Relaxed structures from a DFT study of the reaction O-Hf(NMe2)3* + H2O → O-Hf(NMe2)2(OH)* + HNMe2 (co-reactant's ligand exchange; following O-H* + Hf(NMe2)4 → O-Hf(NMe2)3* + HNMe2; the grafted Hf is bonded to one O and one OH of the surface) on amorphous HfO2 with 6.7 OH per nm²

They can include metastable forms and reference structures, such as a clean host or a free molecule. Learned potentials proposed many of the starting structures, and made any amorphous part.

A slab (C6H33Hf29N3O64), relaxed in r2SCAN+rVV10 with the first 49 atoms held:
135
Lattice="11.0452 0 0 -0.3012 10.8186 0 0 0 30" pbc="T T F"
H 3.936 6.808 6
O 4.147 7.473 6.655
H 0.503 1.544 7.021
H 2.618 3.776 7.005
O 1.034 0.885 7.479
O 1.971 3.436 7.627
H 6.892 8.544 7.691
O 1.544 9.102 7.87
O 9.528 8.735 8.066
Hf 3.057 7.979 8.209
H 4.377 10.627 8.22
O 2.018 6.307 8.3
O 4.565 9.685 8.312
O 6.901 8.257 8.61
Hf -0.088 9.996 8.559
O 10.165 4.413 8.75
Hf 2.333 1.742 8.914
O 4.261 1.958 8.916
Hf 1.026 4.792 8.981
H 6.879 6.044 8.958
O 9.872 0.572 9.287
O 6.962 5.309 9.578
O 7.571 2.533 9.751
Hf 8.725 8.243 9.782
O 1.72 0.124 9.932
Hf 5.617 9.168 10.042
O 1.548 3.061 10.13
Hf 8.717 4.309 10.109
O 3.958 7.954 10.117
Hf 5.618 2.347 10.356
O 9.403 6.454 10.389
O 10.53 9.066 10.431
O 5.564 0.263 10.567
Hf 8.797 1.012 10.78
O 7.66 9.826 10.836
O 0.983 5.385 10.872
O 5.046 4.194 10.951
O 6.887 7.56 10.973
O 9.74 2.813 11.216
Hf 6.206 5.764 11.69
O 1.466 8.172 11.661
Hf 0.733 10.249 11.7
Hf -0.152 6.857 11.828
Hf 0.517 3.438 11.92
O 7.726 4.499 11.956
O 4.279 2.079 12.061
O 6.846 1.814 12.203
Hf 3.387 7.977 12.179
O 5.192 9.052 12.168
O 9.966 0.172 12.26
O 0.992 1.481 12.341
O 4.178 6.121 12.333
Hf 5.171 0.301 12.64
O 10.28 5.036 12.569
O 2.794 10.188 12.567
Hf 4.03 3.995 12.78
O 9.405 8.117 12.788
Hf 7.373 8.654 12.781
O 2.081 3.906 13.14
O 6.792 6.843 13.512
O 6.701 10.447 13.498
Hf 7.483 3.149 13.59
O 5.781 4.269 13.603
O 0.452 9.921 13.722
O 0.404 6.865 13.883
Hf 10.78 1.069 13.978
O -0.079 3.157 14.191
O 8.853 1.733 14.268
O 3.026 8.119 14.251
Hf 10.219 5.157 14.546
O 4.464 0.084 14.562
Hf 10.153 8.622 14.725
Hf 2.244 10.085 14.747
O 8.284 4.705 14.788
H 5.74 4.945 14.9
O 7.93 8.757 14.893
O 6.542 1.89 15.034
O 3.181 5.216 14.994
Hf 7.906 0.148 15.145
O 1.556 1.233 15.075
Hf 1.839 3.336 15.12
O 3.878 2.871 15.156
Hf 1.914 6.802 15.355
O 9.62 10.534 15.39
Hf 7.478 6.648 15.513
O 9.513 6.861 15.537
O 0.728 5.038 15.802
O 5.811 5.365 15.831
O 0.994 8.642 15.837
Hf 4.904 1.41 16.022
O 3.339 0.017 16.765
O 6.565 0.065 16.768
Hf 4.123 4.731 16.811
H 5.653 8.123 16.988
O 6.535 7.707 17.071
O 2.342 3.557 17.206
H 7.552 3.753 17.235
H 9.296 4.024 17.212
O 2.849 6.451 17.188
H 2.615 0.38 17.289
H 6.153 10.061 17.261
O 5 2.85 17.548
H 1.659 4.109 17.604
C 8.36 4.298 17.726
N 8.117 5.737 17.657
H 10.185 6.272 17.733
H 3.227 7.189 17.712
H 3.737 9.519 17.705
O 4.177 8.667 17.904
C 9.252 6.434 18.283
H 9.085 7.52 18.293
H 5.457 2.946 18.386
O 4.921 5.427 18.508
H 4.773 8.695 18.719
H 8.455 3.957 18.767
Hf 6.469 6.451 18.907
H 7.504 9.483 18.902
H 9.406 6.095 19.317
N 6.028 8.316 19.842
C 6.888 9.484 19.806
H 6.314 10.425 19.816
H 5.938 3.779 20.383
N 7.081 5.517 20.641
H 7.57 9.525 20.67
H 7.555 3.486 21.066
C 6.701 4.184 21.053
H 4.634 7.383 21.112
C 5.277 8.266 21.088
H 4.631 9.15 21.203
H 8.248 7.131 21.313
C 7.994 6.105 21.596
H 8.937 5.54 21.676
H 5.934 8.225 21.968
H 6.274 4.182 22.068
H 7.557 6.139 22.606

A slab (C6H33Hf29N3O64), relaxed in r2SCAN+rVV10 with the first 49 atoms held:
135
Lattice="11.0452 0 0 -0.3012 10.8186 0 0 0 30" pbc="T T F"
H 3.936 6.808 6
O 4.147 7.473 6.655
H 0.503 1.544 7.021
H 2.618 3.776 7.005
O 1.034 0.885 7.479
O 1.971 3.436 7.627
H 6.892 8.544 7.691
O 1.544 9.102 7.87
O 9.528 8.735 8.066
Hf 3.057 7.979 8.209
H 4.377 10.627 8.22
O 2.018 6.307 8.3
O 4.565 9.685 8.312
O 6.901 8.257 8.61
Hf -0.088 9.996 8.559
O 10.165 4.413 8.75
Hf 2.333 1.742 8.914
O 4.261 1.958 8.916
Hf 1.026 4.792 8.981
H 6.879 6.044 8.958
O 9.872 0.572 9.287
O 6.962 5.309 9.578
O 7.571 2.533 9.751
Hf 8.725 8.243 9.782
O 1.72 0.124 9.932
Hf 5.617 9.168 10.042
O 1.548 3.061 10.13
Hf 8.717 4.309 10.109
O 3.958 7.954 10.117
Hf 5.618 2.347 10.356
O 9.403 6.454 10.389
O 10.53 9.066 10.431
O 5.564 0.263 10.567
Hf 8.797 1.012 10.78
O 7.66 9.826 10.836
O 0.983 5.385 10.872
O 5.046 4.194 10.951
O 6.887 7.56 10.973
O 9.74 2.813 11.216
Hf 6.206 5.764 11.69
O 1.466 8.172 11.661
Hf 0.733 10.249 11.7
Hf -0.152 6.857 11.828
Hf 0.517 3.438 11.92
O 7.726 4.499 11.956
O 4.279 2.079 12.061
O 6.846 1.814 12.203
Hf 3.387 7.977 12.179
O 5.192 9.052 12.168
O 9.963 0.164 12.26
O 0.985 1.473 12.337
O 4.185 6.121 12.33
Hf 5.161 0.302 12.628
O 10.28 5.032 12.575
O 2.8 10.182 12.561
Hf 4.027 4.008 12.796
O 9.399 8.117 12.79
Hf 7.382 8.664 12.76
O 2.082 3.855 13.124
O 6.773 6.856 13.487
O 6.717 10.45 13.481
Hf 7.499 3.152 13.591
O 5.793 4.246 13.611
O 0.461 9.917 13.723
O 0.397 6.868 13.885
Hf 10.79 1.064 13.978
O -0.075 3.157 14.206
O 8.864 1.736 14.25
O 3.067 8.12 14.263
O 4.489 0.092 14.545
Hf 10.237 5.172 14.554
Hf 10.187 8.599 14.73
Hf 2.265 10.07 14.744
O 8.28 4.731 14.804
H 5.793 4.904 14.89
O 3.216 5.163 14.892
O 7.916 8.744 14.914
Hf 7.91 0.151 15.121
O 1.561 1.227 15.072
O 6.59 1.878 15.117
O 3.887 2.83 15.149
Hf 1.852 3.317 15.112
Hf 1.995 6.775 15.411
O 9.618 10.522 15.387
Hf 7.439 6.7 15.459
O 9.488 6.849 15.536
O 0.755 5.045 15.809
O 5.851 5.353 15.812
O 0.995 8.621 15.833
Hf 4.899 1.395 16.035
H 4.999 7.723 16.281
H 5.939 9.676 16.591
O 5.869 7.899 16.673
O 6.223 10.62 16.715
O 3.086 10.744 16.694
Hf 4.127 4.772 16.773
O 3.053 6.491 17.072
O 2.363 3.589 17.198
H 2.715 0.113 17.356
H 1.665 4.171 17.527
O 4.993 2.816 17.568
H 7.479 4.342 17.624
H 9.209 4.731 17.572
N 7.918 6.405 17.751
H 9.996 6.832 17.883
H 8.966 8.251 17.856
C 8.247 4.999 18.033
C 9.038 7.227 18.236
H 6.683 9.898 18.193
H 3.432 7.75 18.349
H 5.454 3.011 18.386
O 5.116 5.388 18.465
Hf 6.017 7.026 18.707
H 4.238 10.008 18.659
O 6.805 9.258 18.943
H 8.342 4.814 19.113
N 3.935 8.004 19.218
H 9.064 7.258 19.337
H 7.688 9.39 19.298
C 3.833 9.44 19.492
H 2.788 9.738 19.643
H 3.316 6.173 20.038
C 3.286 7.231 20.292
H 2.244 7.546 20.419
H 4.396 9.676 20.397
H 6.201 4.814 20.626
N 6.587 6.885 20.688
H 3.826 7.387 21.227
C 6.556 5.574 21.322
H 6.952 8.879 21.271
H 7.554 5.275 21.679
C 7.03 7.863 21.657
H 8.071 7.69 21.976
H 5.889 5.571 22.198
H 6.417 7.819 22.572

A slab (C6H33Hf29N3O64), relaxed in r2SCAN+rVV10 with the first 49 atoms held:
135
Lattice="11.0452 0 0 -0.3012 10.8186 0 0 0 30" pbc="T T F"
H 3.936 6.808 6
O 4.147 7.473 6.655
H 0.503 1.544 7.021
H 2.618 3.776 7.005
O 1.034 0.885 7.479
O 1.971 3.436 7.627
H 6.892 8.544 7.691
O 1.544 9.102 7.87
O 9.528 8.735 8.066
Hf 3.057 7.979 8.209
H 4.377 10.627 8.22
O 2.018 6.307 8.3
O 4.565 9.685 8.312
O 6.901 8.257 8.61
Hf -0.088 9.996 8.559
O 10.165 4.413 8.75
Hf 2.333 1.742 8.914
O 4.261 1.958 8.916
Hf 1.026 4.792 8.981
H 6.879 6.044 8.958
O 9.872 0.572 9.287
O 6.962 5.309 9.578
O 7.571 2.533 9.751
Hf 8.725 8.243 9.782
O 1.72 0.124 9.932
Hf 5.617 9.168 10.042
O 1.548 3.061 10.13
Hf 8.717 4.309 10.109
O 3.958 7.954 10.117
Hf 5.618 2.347 10.356
O 9.403 6.454 10.389
O 10.53 9.066 10.431
O 5.564 0.263 10.567
Hf 8.797 1.012 10.78
O 7.66 9.826 10.836
O 0.983 5.385 10.872
O 5.046 4.194 10.951
O 6.887 7.56 10.973
O 9.74 2.813 11.216
Hf 6.206 5.764 11.69
O 1.466 8.172 11.661
Hf 0.733 10.249 11.7
Hf -0.152 6.857 11.828
Hf 0.517 3.438 11.92
O 7.726 4.499 11.956
O 4.279 2.079 12.061
O 6.846 1.814 12.203
Hf 3.387 7.977 12.179
O 5.192 9.052 12.168
O 9.963 0.168 12.262
O 0.985 1.477 12.338
O 4.178 6.114 12.332
O 2.801 10.166 12.545
Hf 5.163 0.303 12.626
O 10.282 5.029 12.571
Hf 4.019 4.007 12.758
O 9.398 8.113 12.791
Hf 7.371 8.656 12.776
O 2.087 3.853 13.159
O 6.771 6.843 13.505
O 6.688 10.438 13.507
Hf 7.464 3.135 13.618
O 5.75 4.228 13.632
O 0.46 9.912 13.727
O 0.41 6.855 13.871
Hf 10.79 1.065 13.982
O -0.076 3.15 14.219
O 8.856 1.735 14.252
O 3.05 8.121 14.251
O 4.392 0.256 14.491
Hf 10.212 5.145 14.548
Hf 10.17 8.613 14.73
O 8.263 4.712 14.802
Hf 2.263 10.098 14.758
H 5.752 4.918 14.933
O 7.912 8.739 14.915
O 3.187 5.169 14.995
Hf 7.909 0.149 15.14
O 1.574 1.22 15.073
O 6.568 1.868 15.125
Hf 1.849 3.323 15.165
Hf 1.931 6.79 15.335
O 3.874 2.853 15.376
O 9.62 10.522 15.382
Hf 7.45 6.682 15.5
O 9.493 6.847 15.513
O 0.727 5.057 15.803
O 0.977 8.593 15.841
O 5.826 5.351 15.858
Hf 4.924 1.307 16.119
H 5.281 7.849 16.664
O 3.21 10.577 16.68
O 6.258 10.713 16.726
Hf 4.137 4.64 16.811
O 6.196 7.788 16.973
H 6.136 9.781 16.987
O 2.984 6.503 17.109
O 2.29 3.625 17.265
H 9.511 4.566 17.335
H 7.834 4.001 17.441
H 3.094 10.035 17.483
O 5.033 2.791 17.625
H 1.615 4.215 17.618
N 8.066 6.078 17.702
H 10.027 6.913 17.775
H 3.061 7.142 17.845
C 8.554 4.708 17.861
H 8.734 8.049 18.139
C 9.056 7.006 18.271
H 5.478 2.917 18.465
O 4.901 5.348 18.546
O 3.3 8.702 18.72
H 8.726 4.468 18.918
Hf 6.3 6.564 18.893
H 6.954 9.693 18.942
H 4.239 8.592 19.137
H 9.209 6.823 19.344
H 2.685 8.786 19.454
N 5.653 8.337 19.903
C 6.38 9.596 19.865
H 5.703 10.464 19.918
H 6.017 3.867 20.384
N 7.017 5.692 20.621
H 7.083 9.686 20.708
H 7.674 3.705 21.013
C 6.765 4.328 21.033
H 4.471 7.219 21.244
C 5.035 8.154 21.213
H 8.047 7.397 21.302
H 4.342 8.98 21.444
H 8.901 5.872 21.592
C 7.904 6.343 21.559
H 5.777 8.123 22.02
H 6.376 4.287 22.062
H 7.505 6.306 22.585

A slab (C6H33Hf29N3O64), relaxed in r2SCAN+rVV10 with the first 49 atoms held:
135
Lattice="11.0452 0 0 -0.3012 10.8186 0 0 0 30" pbc="T T F"
H 3.936 6.808 6
O 4.146 7.474 6.655
H 0.503 1.544 7.021
H 2.618 3.776 7.006
O 1.034 0.885 7.479
O 1.971 3.436 7.627
H 6.892 8.544 7.691
O 1.544 9.102 7.87
O 9.528 8.735 8.066
Hf 3.057 7.979 8.209
H 4.377 10.627 8.22
O 2.018 6.307 8.3
O 4.565 9.685 8.312
O 6.901 8.256 8.61
Hf -0.088 9.996 8.558
O 10.165 4.413 8.75
Hf 2.333 1.742 8.914
O 4.261 1.958 8.916
Hf 1.026 4.792 8.981
H 6.879 6.044 8.958
O 9.872 0.572 9.287
O 6.962 5.309 9.578
O 7.57 2.533 9.751
Hf 8.725 8.243 9.782
O 1.72 0.124 9.932
Hf 5.617 9.168 10.042
O 1.548 3.061 10.13
Hf 8.717 4.309 10.109
O 3.958 7.954 10.117
Hf 5.618 2.347 10.356
O 9.403 6.454 10.39
O 10.53 9.066 10.431
O 5.564 0.263 10.567
Hf 8.797 1.012 10.78
O 7.66 9.826 10.836
O 0.983 5.385 10.872
O 5.046 4.194 10.951
O 6.887 7.56 10.973
O 9.74 2.813 11.216
Hf 6.206 5.764 11.69
O 1.466 8.172 11.661
Hf 0.732 10.249 11.7
Hf -0.152 6.857 11.828
Hf 0.517 3.438 11.92
O 7.726 4.499 11.956
O 4.279 2.08 12.061
O 6.846 1.814 12.203
Hf 3.387 7.977 12.179
O 5.192 9.052 12.168
O 9.981 0.156 12.236
O 0.991 1.48 12.336
O 4.177 6.115 12.33
O 2.791 10.158 12.549
Hf 5.2 0.307 12.635
O 10.281 5.031 12.58
Hf 4.022 4.005 12.766
O 9.397 8.111 12.801
Hf 7.372 8.678 12.783
O 2.082 3.853 13.15
O 6.766 6.863 13.504
O 6.702 10.448 13.539
Hf 7.476 3.138 13.604
O 5.765 4.251 13.618
O 0.449 9.901 13.719
O 0.416 6.856 13.887
Hf 10.782 1.058 13.958
O 8.854 1.718 14.19
O -0.085 3.147 14.229
O 3.054 8.103 14.262
O 4.408 0.183 14.493
Hf 10.215 5.15 14.559
Hf 10.171 8.596 14.739
Hf 2.251 10.078 14.724
O 8.279 4.667 14.861
H 5.783 4.914 14.913
O 7.93 8.752 14.94
O 3.187 5.156 14.975
O 1.553 1.222 15.067
O 6.566 1.897 15.113
Hf 1.843 3.312 15.144
Hf 7.938 0.17 15.212
O 3.88 2.843 15.319
Hf 1.948 6.778 15.372
O 9.652 10.523 15.385
Hf 7.421 6.719 15.501
O 9.472 6.83 15.522
O 0.73 5.052 15.816
O 0.982 8.591 15.846
O 5.85 5.327 15.853
Hf 4.932 1.286 16.083
H 5.03 7.898 16.341
O 3.112 10.618 16.645
H 8.429 2.482 16.689
O 5.909 7.888 16.748
O 6.146 10.627 16.65
Hf 4.159 4.574 16.769
H 5.981 9.663 16.772
O 8.637 1.596 17.022
H 9.6 1.544 17.066
O 3.072 6.486 17.115
O 2.293 3.599 17.246
H 2.59 10.537 17.447
O 4.988 2.699 17.615
H 1.633 4.212 17.59
H 9.483 5.151 17.678
N 7.88 6.546 17.748
H 7.85 4.447 17.834
H 9.737 7.599 17.754
H 3.316 7.12 17.865
H 8.298 8.617 17.931
C 8.492 5.277 18.143
C 8.737 7.649 18.204
H 5.389 2.894 18.465
O 5.037 5.147 18.512
H 4.634 9.915 18.561
Hf 5.868 6.822 18.714
H 8.631 5.22 19.232
N 4.124 7.97 19.181
H 8.859 7.626 19.294
C 4.059 9.408 19.336
H 3.02 9.776 19.29
H 3.398 6.256 20.183
H 2.318 7.659 20.248
C 3.373 7.345 20.27
H 4.447 9.73 20.316
H 6.861 8.947 20.529
N 6.639 6.856 20.604
H 6.509 4.807 21.021
C 7.002 8.11 21.224
H 3.777 7.613 21.257
C 6.821 5.737 21.501
H 8.057 8.13 21.543
H 7.873 5.623 21.81
H 6.39 8.322 22.114
H 6.228 5.854 22.422

A slab (C4H26Hf29N2O64), relaxed in r2SCAN+rVV10 with the first 49 atoms held:
125
Lattice="11.0452 0 0 -0.3012 10.8186 0 0 0 30" pbc="T T F"
H 3.936 6.808 6
O 4.147 7.473 6.655
H 0.503 1.544 7.021
H 2.618 3.776 7.005
O 1.034 0.885 7.479
O 1.971 3.436 7.627
H 6.892 8.544 7.691
O 1.544 9.102 7.87
O 9.528 8.735 8.066
Hf 3.057 7.979 8.209
H 4.377 10.627 8.22
O 2.018 6.307 8.3
O 4.565 9.685 8.312
O 6.901 8.257 8.61
Hf -0.088 9.996 8.559
O 10.165 4.413 8.75
Hf 2.333 1.742 8.914
O 4.261 1.958 8.916
Hf 1.026 4.792 8.981
H 6.879 6.044 8.958
O 9.872 0.572 9.287
O 6.962 5.309 9.578
O 7.571 2.533 9.751
Hf 8.725 8.243 9.782
O 1.72 0.124 9.932
Hf 5.617 9.168 10.042
O 1.548 3.061 10.13
Hf 8.717 4.309 10.109
O 3.958 7.954 10.117
Hf 5.618 2.347 10.356
O 9.403 6.454 10.389
O 10.53 9.066 10.431
O 5.564 0.263 10.567
Hf 8.797 1.012 10.78
O 7.66 9.826 10.836
O 0.983 5.385 10.872
O 5.046 4.194 10.951
O 6.887 7.56 10.973
O 9.74 2.813 11.216
Hf 6.206 5.764 11.69
O 1.466 8.172 11.661
Hf 0.733 10.249 11.7
Hf -0.152 6.857 11.828
Hf 0.517 3.438 11.92
O 7.726 4.499 11.956
O 4.279 2.079 12.061
O 6.846 1.814 12.203
Hf 3.387 7.977 12.179
O 5.192 9.052 12.168
O 9.962 0.166 12.26
O 0.989 1.475 12.337
O 4.17 6.115 12.328
Hf 5.162 0.301 12.637
O 10.282 5.032 12.577
O 2.797 10.174 12.564
Hf 4.026 4.004 12.772
O 9.406 8.106 12.78
Hf 7.382 8.674 12.759
O 2.086 3.878 13.15
O 6.747 6.873 13.478
O 6.696 10.448 13.496
Hf 7.477 3.142 13.604
O 5.771 4.254 13.612
O 0.454 9.908 13.722
O 0.402 6.86 13.885
Hf 10.787 1.063 13.981
O -0.072 3.145 14.204
O 8.859 1.736 14.253
O 3.067 8.107 14.269
O 4.452 0.119 14.548
Hf 10.208 5.148 14.557
Hf 10.159 8.605 14.731
O 8.263 4.709 14.815
Hf 2.247 10.082 14.755
H 5.781 4.888 14.936
O 7.961 8.761 14.87
O 3.201 5.184 14.998
Hf 7.915 0.15 15.134
O 1.573 1.213 15.074
O 6.562 1.886 15.084
Hf 1.851 3.319 15.142
O 3.885 2.842 15.259
Hf 1.921 6.777 15.349
O 9.63 10.532 15.387
Hf 7.418 6.702 15.454
O 9.478 6.837 15.531
O 0.731 5.034 15.796
O 0.997 8.613 15.834
O 5.858 5.306 15.865
H 5.045 8.067 15.907
Hf 4.931 1.349 16.076
O 5.863 7.967 16.415
O 3.116 10.672 16.74
O 6.238 10.723 16.703
Hf 4.144 4.664 16.819
H 6.027 9.767 16.784
O 2.324 3.568 17.231
O 2.879 6.443 17.159
H 2.758 0.038 17.418
O 5.009 2.801 17.604
H 1.651 4.14 17.621
N 7.739 6.789 17.713
H 9.599 7.831 17.714
H 3.097 7.14 17.823
H 8.163 8.867 17.805
H 7.743 4.685 17.864
H 9.361 5.428 17.858
H 3.821 9.164 17.917
C 8.588 7.912 18.135
C 8.326 5.54 18.214
H 5.448 2.93 18.448
O 4.979 5.437 18.473
Hf 5.681 7.208 18.503
O 4.086 8.431 18.49
H 8.68 7.947 19.227
H 8.353 5.519 19.312
H 6.228 9.669 20.026
N 6.317 7.602 20.393
C 6.497 8.97 20.825
H 6.464 5.632 21.089
H 7.539 9.181 21.114
C 6.653 6.653 21.429
H 7.712 6.721 21.726
H 5.861 9.209 21.69
H 6.053 6.819 22.337

A slab (C4H26Hf29N2O64), relaxed in r2SCAN+rVV10 with the first 49 atoms held:
125
Lattice="11.0452 0 0 -0.3012 10.8186 0 0 0 30" pbc="T T F"
H 3.936 6.808 6
O 4.147 7.473 6.655
H 0.503 1.544 7.021
H 2.618 3.776 7.005
O 1.034 0.885 7.479
O 1.971 3.436 7.627
H 6.892 8.544 7.691
O 1.544 9.102 7.87
O 9.528 8.735 8.066
Hf 3.057 7.979 8.209
H 4.377 10.627 8.22
O 2.018 6.307 8.3
O 4.565 9.685 8.312
O 6.901 8.257 8.61
Hf -0.088 9.996 8.559
O 10.165 4.413 8.75
Hf 2.333 1.742 8.914
O 4.261 1.958 8.916
Hf 1.026 4.792 8.981
H 6.879 6.044 8.958
O 9.872 0.572 9.287
O 6.962 5.309 9.578
O 7.571 2.533 9.751
Hf 8.725 8.243 9.782
O 1.72 0.124 9.932
Hf 5.617 9.168 10.042
O 1.548 3.061 10.13
Hf 8.717 4.309 10.109
O 3.958 7.954 10.117
Hf 5.618 2.347 10.356
O 9.403 6.454 10.389
O 10.53 9.066 10.431
O 5.564 0.263 10.567
Hf 8.797 1.012 10.78
O 7.66 9.826 10.836
O 0.983 5.385 10.872
O 5.046 4.194 10.951
O 6.887 7.56 10.973
O 9.74 2.813 11.216
Hf 6.206 5.764 11.69
O 1.466 8.172 11.661
Hf 0.733 10.249 11.7
Hf -0.152 6.857 11.828
Hf 0.517 3.438 11.92
O 7.726 4.499 11.956
O 4.279 2.079 12.061
O 6.846 1.814 12.203
Hf 3.387 7.977 12.179
O 5.192 9.052 12.168
O 9.958 0.168 12.262
O 0.981 1.477 12.336
O 4.173 6.115 12.329
Hf 5.173 0.304 12.631
O 10.288 5.036 12.586
O 2.793 10.171 12.55
Hf 4.019 4.005 12.76
O 9.404 8.1 12.798
Hf 7.381 8.667 12.762
O 2.085 3.86 13.151
O 6.757 6.862 13.485
O 6.708 10.446 13.488
Hf 7.475 3.144 13.611
O 5.763 4.248 13.604
O 0.45 9.906 13.723
O 0.412 6.861 13.898
Hf 10.789 1.068 13.983
O -0.074 3.159 14.226
O 8.861 1.744 14.258
O 3.049 8.101 14.258
O 4.443 0.135 14.517
Hf 10.219 5.16 14.569
Hf 10.168 8.603 14.745
Hf 2.251 10.082 14.742
O 8.266 4.732 14.805
H 5.744 4.94 14.884
O 7.929 8.746 14.894
O 3.177 5.166 14.998
Hf 7.915 0.149 15.132
O 1.572 1.223 15.061
O 6.56 1.872 15.08
Hf 1.85 3.327 15.155
O 3.89 2.841 15.302
Hf 1.94 6.785 15.374
O 9.625 10.524 15.382
Hf 7.427 6.706 15.463
O 9.49 6.849 15.577
O 0.732 5.057 15.829
O 5.821 5.355 15.816
O 0.994 8.611 15.846
Hf 4.933 1.308 16.079
H 5.039 7.938 16.304
O 5.919 7.911 16.706
O 3.126 10.642 16.67
O 6.245 10.7 16.692
Hf 4.181 4.596 16.795
H 6.083 9.741 16.844
O 3.056 6.5 17.137
O 2.321 3.591 17.247
H 2.572 10.633 17.455
O 5.016 2.723 17.61
H 1.65 4.172 17.622
O 7.749 6.495 17.575
H 8.645 6.407 17.906
H 3.28 7.075 17.899
H 5.461 2.925 18.437
O 5.045 5.214 18.497
Hf 5.955 6.881 18.671
H 4.763 9.984 18.652
H 3.136 9.763 19.324
N 4.372 8.048 19.373
C 4.195 9.481 19.435
H 7.915 5.024 19.897
H 2.52 7.64 20.328
H 3.708 6.326 20.402
N 7.02 6.855 20.422
C 3.592 7.411 20.432
H 4.519 9.888 20.407
C 7.965 5.789 20.678
H 9.006 6.153 20.723
H 6.304 8.625 21.285
H 3.903 7.757 21.429
C 7.023 7.829 21.489
H 7.759 5.288 21.636
H 8.012 8.296 21.619
H 6.755 7.374 22.455

A slab (C4H26Hf29N2O64), relaxed in r2SCAN+rVV10 with the first 49 atoms held:
125
Lattice="11.0452 0 0 -0.3012 10.8186 0 0 0 30" pbc="T T F"
H 3.936 6.808 6
O 4.147 7.473 6.655
H 0.503 1.544 7.021
H 2.618 3.776 7.005
O 1.034 0.885 7.479
O 1.971 3.436 7.627
H 6.892 8.544 7.691
O 1.544 9.102 7.87
O 9.528 8.735 8.066
Hf 3.057 7.979 8.209
H 4.377 10.627 8.22
O 2.018 6.307 8.3
O 4.565 9.685 8.312
O 6.901 8.257 8.61
Hf -0.088 9.996 8.559
O 10.165 4.413 8.75
Hf 2.333 1.742 8.914
O 4.261 1.958 8.916
Hf 1.026 4.792 8.981
H 6.879 6.044 8.958
O 9.872 0.572 9.287
O 6.962 5.309 9.578
O 7.571 2.533 9.751
Hf 8.725 8.243 9.782
O 1.72 0.124 9.932
Hf 5.617 9.168 10.042
O 1.548 3.061 10.13
Hf 8.717 4.309 10.109
O 3.958 7.954 10.117
Hf 5.618 2.347 10.356
O 9.403 6.454 10.389
O 10.53 9.066 10.431
O 5.564 0.263 10.567
Hf 8.797 1.012 10.78
O 7.66 9.826 10.836
O 0.983 5.385 10.872
O 5.046 4.194 10.951
O 6.887 7.56 10.973
O 9.74 2.813 11.216
Hf 6.206 5.764 11.69
O 1.466 8.172 11.661
Hf 0.733 10.249 11.7
Hf -0.152 6.857 11.828
Hf 0.517 3.438 11.92
O 7.726 4.499 11.956
O 4.279 2.079 12.061
O 6.846 1.814 12.203
Hf 3.387 7.977 12.179
O 5.192 9.052 12.168
O 9.956 0.166 12.263
O 0.98 1.475 12.335
O 4.173 6.114 12.328
Hf 5.17 0.304 12.632
O 10.287 5.034 12.583
O 2.795 10.17 12.552
Hf 4.019 4.008 12.762
O 9.404 8.1 12.798
Hf 7.382 8.668 12.761
O 2.085 3.848 13.148
O 6.755 6.862 13.484
O 6.706 10.445 13.492
Hf 7.475 3.142 13.611
O 5.763 4.245 13.611
O 0.452 9.906 13.723
O 0.412 6.858 13.893
Hf 10.789 1.065 13.983
O -0.074 3.156 14.224
O 8.861 1.742 14.259
O 3.057 8.102 14.258
O 4.442 0.144 14.52
Hf 10.224 5.158 14.565
Hf 10.173 8.6 14.745
Hf 2.253 10.081 14.745
O 8.266 4.734 14.807
H 5.744 4.939 14.893
O 7.928 8.742 14.896
O 3.183 5.153 14.978
Hf 7.915 0.148 15.134
O 1.573 1.219 15.062
O 6.561 1.872 15.085
Hf 1.851 3.322 15.152
O 3.887 2.838 15.315
Hf 1.952 6.779 15.372
O 9.625 10.521 15.381
Hf 7.436 6.703 15.456
O 9.495 6.844 15.572
O 0.737 5.054 15.823
O 5.822 5.357 15.824
O 0.997 8.607 15.842
Hf 4.935 1.309 16.088
H 5.017 7.937 16.27
O 5.888 7.921 16.692
O 3.137 10.631 16.675
O 6.249 10.703 16.701
Hf 4.171 4.603 16.793
H 6.073 9.747 16.845
O 3.064 6.501 17.111
O 2.316 3.597 17.249
H 2.594 10.596 17.466
O 5.019 2.736 17.614
H 1.643 4.183 17.614
O 7.734 6.575 17.569
H 8.583 6.315 17.929
H 3.316 7.125 17.865
H 5.473 2.937 18.435
O 5.032 5.226 18.516
Hf 5.889 6.917 18.619
H 4.763 9.834 18.716
N 4.095 7.899 19.229
C 4.12 9.333 19.444
H 3.115 9.776 19.358
H 8.65 8.128 19.575
H 3.167 6.2 20.055
H 2.158 7.662 20.056
C 3.184 7.283 20.188
N 6.982 7.102 20.334
C 8.28 7.709 20.514
H 4.488 9.588 20.451
H 9.024 6.981 20.876
H 3.471 7.497 21.228
H 8.252 8.526 21.25
H 5.5 6.073 21.415
C 6.462 6.567 21.576
H 7.146 5.822 22.011
H 6.31 7.352 22.332
